Relaxed structures: Fm-3m Pt(100) on Pnma IrSi(011)

10 cells of Pt(100) on 2 of IrSi(011), with [011] along [100]; the film is strained by +1.2% and −0.7% in the plane and −0.3% along its normal. The learned potential PET-MAD placed the film on the substrate, for up to three pairs of terminations. DFT then relaxed up to 6 Å on each side of the interface, with the rest of the substrate held and the rest of the film rigid, and the same atoms of each slab alone.

The strained slab of Fm-3m Pt(100) alone (Pt60), relaxed in r2SCAN+rVV10:
60
Lattice="5.5291 0 0 0 14.0756 0 0 0 23.04" pbc="T T F"
Pt 0.022 1.454 6.705
Pt 2.787 1.454 6.705
Pt 0.022 4.269 6.706
Pt 2.787 4.269 6.706
Pt 0.022 7.085 6.706
Pt 2.787 7.084 6.706
Pt 0.022 9.9 6.706
Pt 2.787 9.9 6.706
Pt 0.022 12.715 6.705
Pt 2.787 12.715 6.705
Pt 1.404 0.046 8.606
Pt 4.169 0.046 8.606
Pt 1.404 2.861 8.606
Pt 4.169 2.861 8.606
Pt 1.405 5.676 8.607
Pt 4.169 5.676 8.607
Pt 1.405 8.492 8.606
Pt 4.169 8.492 8.606
Pt 1.404 11.307 8.606
Pt 4.169 11.307 8.606
Pt 0.021 1.453 10.544
Pt 2.786 1.453 10.544
Pt 0.022 4.268 10.544
Pt 2.786 4.268 10.544
Pt 0.022 7.084 10.544
Pt 2.786 7.084 10.544
Pt 0.022 9.899 10.544
Pt 2.786 9.899 10.544
Pt 0.021 12.714 10.544
Pt 2.786 12.714 10.544
Pt 1.403 0.045 12.494
Pt 4.168 0.045 12.494
Pt 1.403 2.86 12.494
Pt 4.168 2.86 12.494
Pt 1.403 5.676 12.494
Pt 4.168 5.676 12.494
Pt 1.403 8.491 12.494
Pt 4.168 8.491 12.494
Pt 1.403 11.306 12.494
Pt 4.168 11.306 12.494
Pt 0.022 1.453 14.446
Pt 2.787 1.453 14.446
Pt 0.022 4.268 14.446
Pt 2.787 4.268 14.446
Pt 0.022 7.083 14.446
Pt 2.787 7.083 14.446
Pt 0.022 9.898 14.446
Pt 2.787 9.898 14.446
Pt 0.022 12.713 14.446
Pt 2.787 12.713 14.446
Pt 1.405 0.047 16.351
Pt 4.17 0.047 16.351
Pt 1.405 2.862 16.351
Pt 4.17 2.862 16.351
Pt 1.405 5.678 16.351
Pt 4.17 5.678 16.351
Pt 1.405 8.493 16.351
Pt 4.17 8.493 16.351
Pt 1.405 11.308 16.351
Pt 4.17 11.308 16.351
